Relaxed surfaces of CaSnSe2 (P4/mmm)

Miller indices refer to the conventional cell with roughly a = 4.2 Å, c = 6.0 Å. A slab's termination, or an adsorbate's site, needn't be the most stable one. Unless it was free, the lattice is the bulk crystal's, which may come from another functional.

A (001) slab (3 Ca, 6 Se and 3 Sn atoms), relaxed in r2SCAN+rVV10 with the first 4 atoms held:
12
Lattice="4.2099 0 0 0 4.2099 0 0 0 29.9193" pbc="T T F"
Ca 0 0 13.47
Se 2.105 2.105 13.47
Se 0 0 16.45
Sn 2.105 2.105 16.45
Se 2.105 2.105 7.426
Ca 0 0 7.608
Sn 2.105 2.105 10.436
Se 0 0 10.474
Ca 0 0 19.47
Se 2.105 2.105 19.459
Se 0 0 22.32
Sn 2.105 2.105 22.304

A (110) slab (5 Ca, 10 Se and 5 Sn atoms), relaxed in r2SCAN+rVV10:
20
Lattice="5.9537 0 0 0 5.9597 0 0 0 26.9274" pbc="T T F"
Se 0 0 7.578
Sn 0 2.98 7.593
Se 2.977 2.98 7.551
Ca 2.977 0 7.652
Se 0 2.98 10.406
Sn 2.977 2.98 10.414
Ca 0 0 10.478
Se 2.977 0 10.523
Se 0 0 13.464
Ca 2.977 0 13.464
Sn 0 2.98 13.464
Se 2.977 2.98 13.464
Ca 0 0 16.449
Se 2.977 0 16.404
Se 0 2.98 16.521
Sn 2.977 2.98 16.513
Se 0 0 19.349
Ca 2.977 0 19.276
Sn 0 2.98 19.334
Se 2.977 2.98 19.377

A (001) slab (6 Ca, 12 Se and 6 Sn atoms), relaxed in r2SCAN+rVV10:
24
Lattice="4.2099 0 0 0 8.4198 0 0 0 32.8992" pbc="T T F"
Sn 2.105 6.671 7.454
Se 0 8.396 7.541
Se 2.105 6.235 10.251
Ca 0 8.397 10.402
Se 2.105 2.108 10.57
Ca 0 4.147 10.601
Sn 2.105 2.125 13.372
Se 0 8.333 13.442
Se 0 4.115 13.483
Sn 2.105 6.364 13.496
Se 2.105 6.287 16.305
Ca 0 8.387 16.43
Ca 0 4.177 16.469
Se 2.105 2.077 16.594
Sn 2.105 2.154 19.403
Se 0 8.325 19.416
Se 0 4.123 19.458
Sn 2.105 6.335 19.528
Se 2.105 6.318 22.329
Ca 0 8.357 22.299
Ca 0 4.188 22.497
Se 2.105 2.025 22.648
Sn 2.105 2.461 25.445
Se 0 4.186 25.359

A (111) slab (6 Ca, 12 Se and 6 Sn atoms), relaxed in r2SCAN+rVV10 with the first 8 atoms held:
24
Lattice="5.9537 0 0 2.9768 6.6618 0 0 0 29.6671" pbc="T T F"
Ca 2.977 4.001 12.836
Se 5.954 4.001 12.836
Sn 2.977 0.005 14.168
Se 5.954 0.005 14.168
Se 2.977 2.671 15.499
Ca 5.954 2.671 15.499
Sn 2.977 5.337 16.831
Se 5.954 5.337 16.831
Se 5.954 6.54 7.497
Ca 2.977 6.601 7.752
Sn 2.977 2.377 8.664
Se 5.954 2.542 8.809
Ca 5.954 5.251 10.141
Se 2.977 5.338 10.239
Se 2.977 1.408 11.24
Sn 5.954 1.333 11.369
Ca 2.977 1.32 18.171
Se 5.954 1.38 18.166
Se 2.977 3.887 19.722
Sn 5.954 3.831 19.756
Ca 5.954 0.029 20.722
Se 2.977 0.052 20.841
Sn 2.977 2.449 22.097
Se 5.954 2.516 22.101

A (210) slab (14 Ca, 28 Se and 14 Sn atoms), relaxed in r2SCAN+rVV10:
56
Lattice="9.4136 0 0 0 11.9194 0 0 0 28.1991" pbc="T T F"
Sn 0.919 9.226 7.63
Se 0.984 11.8 7.564
Se 3.548 8.866 8.296
Se 3.746 3.077 8.488
Ca 3.649 11.913 8.528
Ca 3.966 5.969 8.667
Sn 6.395 3.067 9.364
Sn 6.533 9.107 9.364
Se 6.468 11.829 9.398
Se 6.618 5.838 9.47
Ca 9.322 0.028 10.214
Se 9.302 8.92 10.298
Se 0.031 3.02 10.432
Ca 9.301 5.932 10.51
Sn 2.765 3.016 11.143
Se 2.764 5.908 11.249
Sn 2.828 9.005 11.233
Se 2.77 11.858 11.286
Se 5.634 8.903 11.948
Se 5.751 2.953 12.118
Ca 5.651 5.93 12.237
Ca 5.63 11.867 12.155
Sn 8.508 3.02 13.029
Se 8.467 11.826 13.145
Se 8.465 5.859 13.223
Sn 8.536 9.027 13.198
Se 1.804 8.93 14.009
Ca 1.897 5.939 14.128
Ca 1.868 11.899 14.071
Se 1.962 2.97 14.191
Sn 4.643 3.068 15.001
Se 4.714 11.819 14.976
Se 4.712 5.866 15.054
Sn 4.671 8.98 15.17
Ca 7.549 5.907 16.044
Ca 7.528 11.89 15.962
Se 7.429 8.913 16.081
Se 7.545 2.943 16.251
Se 0.995 5.898 16.913
Se 1.001 11.868 16.95
Sn 0.938 3.045 16.967
Sn 1.001 8.976 17.056
Ca 3.878 11.891 17.689
Se 3.734 8.98 17.767
Se 3.877 2.961 17.901
Ca 3.858 5.987 17.985
Se 6.561 11.798 18.729
Sn 6.646 3.147 18.835
Se 6.711 5.87 18.801
Sn 6.784 9.027 18.836
Ca 9.213 0.009 19.533
Ca 0.116 5.953 19.671
Se 0.02 9.037 19.711
Se 0.218 2.906 19.903
Sn 2.847 3.267 20.569
Se 2.782 5.841 20.635
